Relaxed point defects in TlRbTi2O5 (C2/m)

Each is one defect in a periodic cell, named by the atoms that it adds and removes. Nearby atoms may have rearranged, and its site needn't be the most stable one. Unless it was free, the lattice is the bulk crystal's, which may come from another functional.

Al in place of one Ti atom (AlO50Rb10Ti19Tl10, charge -1), loosely relaxed in r2SCAN:
90
Lattice="5.6416 -9.5223 0.1339 5.6416 9.5223 0.1339 -2.248 0 13.6916" pbc="T T T"
Tl 4.248 -3.815 0.916
Tl 4.243 3.812 0.909
O 1.672 -0.005 1.048
Tl 4.16 -0.009 0.996
Tl 9.903 -1.888 1.051
Tl 9.898 1.896 1.05
O 7.165 -5.686 1.174
O 7.194 -1.911 1.183
O 7.193 1.924 1.186
O 7.174 5.688 1.181
Al 1.395 0 2.801
Ti 7.005 -5.753 2.939
Ti 7.017 -1.899 2.945
Ti 7.016 1.903 2.947
Ti 7.006 5.754 2.946
O 1.638 -1.892 3.176
O 1.64 1.893 3.164
O 7.281 -3.802 3.383
O 7.333 0.002 3.354
O 7.28 3.805 3.393
O -0.28 -0.001 3.489
O 3.166 -3.8 3.635
O 5.275 -1.868 3.643
O 5.274 1.87 3.647
O 3.162 3.802 3.631
O 5.281 -5.699 3.667
O 8.835 -1.911 3.748
O 3.079 0.001 3.66
O 5.279 5.701 3.666
O 8.835 1.913 3.75
Ti 3.446 -5.71 4.098
Ti 3.434 -1.883 4.083
Ti 3.432 1.886 4.08
Ti 3.445 5.712 4.096
Ti 9.202 0.002 4.182
O 3.295 -5.717 5.82
Rb 0.24 -1.881 5.795
O 3.297 -1.907 5.807
Rb 0.241 1.883 5.793
O 3.29 1.911 5.805
O 3.287 5.717 5.817
Rb 5.908 -0.002 5.947
O 9.049 0 5.909
Rb 5.848 -3.81 5.953
Rb 5.845 3.813 5.953
Rb 3.142 -3.808 7.98
O 0.093 0.002 8.022
Rb 3.143 0 7.969
Rb 3.135 3.807 7.981
O 5.728 -5.724 8.147
O 5.745 -1.901 8.134
Rb 8.812 -1.889 8.109
O 5.741 1.898 8.13
Rb 8.814 1.89 8.111
O 5.728 5.724 8.14
Ti -0.073 -0.001 9.74
Ti 5.569 1.902 9.847
Ti 5.564 -5.721 9.865
Ti 5.57 -1.902 9.851
Ti 5.564 5.719 9.858
O 0.214 -1.905 10.191
O 0.216 1.903 10.197
O 3.729 1.906 10.25
O 3.726 -5.712 10.265
O 5.852 -3.809 10.321
O 3.731 -1.907 10.253
O 5.847 0 10.324
O 5.849 3.808 10.317
O 3.724 5.712 10.255
O 9.371 0 10.412
O 1.734 -3.814 10.585
O 1.736 -0.002 10.607
O 1.733 3.812 10.594
O 7.372 -1.903 10.724
O 7.372 1.904 10.72
Ti 2.014 -5.716 11.012
Ti 2.023 -1.909 11.014
Ti 2.024 1.906 11.018
Ti 2.017 5.716 11.012
Ti 7.656 0.002 11.154
O 1.85 -5.708 12.772
O 1.918 -1.925 12.773
O 1.923 1.914 12.776
O 1.86 5.711 12.773
O 7.504 0.003 12.911
Tl 4.786 -3.813 13.061
Tl -0.807 -1.816 13.069
Tl 4.707 0.007 13.1
Tl -0.808 1.805 13.07
Tl 4.781 3.826 13.062

Al in place of one Ti atom (AlO50Rb10Ti19Tl10, charge +1), loosely relaxed in r2SCAN:
90
Lattice="5.6416 -9.5223 0.1339 5.6416 9.5223 0.1339 -2.248 0 13.6916" pbc="T T T"
Tl 1.592 1.827 0.291
Tl 9.884 1.903 0.671
Tl 4.244 -3.871 0.882
Tl 9.896 -1.822 1.022
Tl 4.361 4.003 0.963
O 7.224 -5.61 1.104
O 1.708 -0.162 1.057
Tl 4.359 -0.19 1.059
O 7.571 1.922 1.072
O 7.217 -1.869 1.163
O 7.197 5.668 1.166
Ti 7.178 1.907 2.843
Ti 7.077 -1.856 2.922
Al 1.458 -0.075 2.861
O 1.769 1.888 2.906
Ti 7.064 5.723 2.929
Ti 7.067 -5.683 2.964
O 1.701 -1.924 3.162
O 7.347 -3.788 3.305
O 7.407 0.038 3.321
O 5.355 1.877 3.388
O 7.357 3.776 3.363
O 3.244 -3.825 3.607
O 5.342 -1.85 3.624
O -0.178 0.01 3.559
O 3.135 -0.018 3.638
O 3.18 3.81 3.638
O 5.335 5.673 3.645
O 5.416 -5.732 3.742
O 8.891 -1.892 3.738
O 8.959 1.918 3.672
Ti 3.556 1.874 3.949
Ti 3.522 -5.725 4.082
Ti 3.501 -1.915 4.077
Ti 3.506 5.738 4.08
Ti 9.28 0.019 4.181
O 3.45 1.896 5.67
O 3.321 -5.749 5.786
Rb 0.28 -1.897 5.837
O 3.347 -1.922 5.791
Rb 0.333 1.873 5.838
O 3.327 5.725 5.791
Rb 5.918 0.037 5.947
O 9.079 0.043 5.892
Rb 5.898 -3.795 5.986
Rb 5.861 3.784 5.953
Rb 3.109 -3.812 7.956
Rb 3.106 0.014 7.97
Rb 3.09 3.792 7.98
O 5.695 -1.875 8.131
Rb 8.78 -1.889 8.081
O 0.087 0.018 8.061
Rb 8.789 1.899 8.097
O 5.687 5.703 8.139
O 5.712 -5.739 8.178
O 5.425 1.908 8.233
Ti 5.508 -1.903 9.84
Ti -0.132 0.001 9.766
Ti 5.505 5.724 9.849
Ti 5.507 -5.715 9.886
Ti 5.404 1.907 9.952
O 0.162 -1.906 10.197
O 3.66 -1.895 10.25
O 0.131 1.907 10.233
O 3.657 5.708 10.249
O 3.657 -5.721 10.252
O 5.802 -3.803 10.312
O 5.755 -0.003 10.345
O 5.755 3.82 10.347
O 9.297 0.015 10.384
O 1.675 -3.821 10.582
O 3.617 1.909 10.625
O 7.312 -1.888 10.714
O 1.638 0.017 10.73
O 7.278 1.908 10.684
O 1.639 3.8 10.708
Ti 1.947 -5.716 10.966
Ti 1.968 -1.914 11.025
Ti 1.965 5.729 11.015
Ti 7.588 0.009 11.102
Ti 1.811 1.91 11.186
O 1.755 -5.749 12.743
O 1.873 -1.985 12.789
O 1.841 5.785 12.779
O 7.402 0.041 12.877
Tl 4.779 -3.708 13
Tl -0.829 -1.961 12.951
Tl 4.73 -0.011 12.963
O 1.376 1.927 12.975
Tl 4.76 3.836 12.961

Al in place of one Ti atom (AlO50Rb10Ti19Tl10, atomic moments summing to 0.8 μB), loosely relaxed in r2SCAN:
90
Lattice="5.6416 -9.5223 0.1339 5.6416 9.5223 0.1339 -2.248 0 13.6916" pbc="T T T"
Tl 4.273 -3.867 0.906
Tl 9.903 -1.84 1.027
O 1.688 -0.027 1.044
Tl 9.868 1.897 0.954
Tl 4.343 3.906 0.978
O 7.209 -5.733 1.1
Tl 4.339 -0.077 1.084
O 7.18 5.676 1.137
O 7.207 -1.881 1.161
O 7.238 1.911 1.156
Al 1.403 0 2.833
Ti 7.021 -5.758 2.899
Ti 7.037 -1.892 2.923
Ti 7.047 1.902 2.92
Ti 7.018 5.749 2.907
O 1.66 -1.884 3.098
O 1.661 1.888 3.085
O 7.306 -3.809 3.31
O 7.343 0.008 3.348
O 7.296 3.805 3.365
O -0.257 0.001 3.513
O 5.315 -5.702 3.632
O 3.173 -3.8 3.604
O 5.29 -1.868 3.619
O 5.286 1.873 3.593
O 3.16 3.798 3.604
O 5.294 5.701 3.631
O 8.846 -1.907 3.738
O 3.086 0.001 3.654
O 8.863 1.915 3.718
Ti 3.466 -5.711 4.068
Ti 3.452 -1.892 4.057
Ti 3.458 1.888 4.05
Ti 3.457 5.718 4.066
Ti 9.214 0.007 4.178
O 3.322 -5.718 5.787
Rb 0.253 -1.872 5.804
O 3.302 -1.918 5.778
Rb 0.261 1.89 5.795
O 3.314 1.919 5.77
O 3.295 5.709 5.784
O 9.051 0.013 5.901
Rb 5.868 -3.831 5.951
Rb 5.903 0.002 5.951
Rb 5.85 3.817 5.951
Rb 3.137 -3.81 7.973
Rb 3.128 0.009 7.976
Rb 3.124 3.799 7.99
O 5.709 -1.921 8.129
Rb 8.797 -1.894 8.096
O 0.106 0.046 8.076
O 5.625 1.906 8.141
Rb 8.8 1.898 8.103
O 5.713 5.756 8.145
O 5.729 -5.778 8.197
Ti 5.546 -1.911 9.845
Ti -0.098 0.009 9.788
Ti 5.542 -5.727 9.911
Ti 5.518 1.907 9.86
Ti 5.545 5.732 9.861
O 0.182 -1.894 10.242
O 3.699 -5.711 10.283
O 5.832 -3.815 10.334
O 3.707 -1.905 10.273
O 5.817 -0.001 10.301
O 5.818 3.819 10.306
O 3.703 5.718 10.266
O 9.336 0.005 10.406
O 0.141 1.904 10.351
O 3.696 1.908 10.377
O 1.709 -3.807 10.592
O 7.346 -1.899 10.716
O 1.71 0.01 10.666
O 7.334 1.909 10.693
O 1.707 3.802 10.652
Ti 1.983 -5.714 11.001
Ti 2.006 -1.908 11.04
Ti 2.002 5.725 11.023
Ti 7.623 0.006 11.13
Ti 1.975 1.908 11.102
O 1.81 -5.735 12.764
O 1.893 -1.945 12.803
O 1.865 5.756 12.786
O 7.455 0.026 12.892
O 1.797 1.913 12.886
Tl 4.739 0.008 13.022
Tl 4.768 3.795 13.007
Tl 4.798 -3.775 13.05
Tl -0.766 -1.879 13.056
Tl -0.609 1.781 13.346
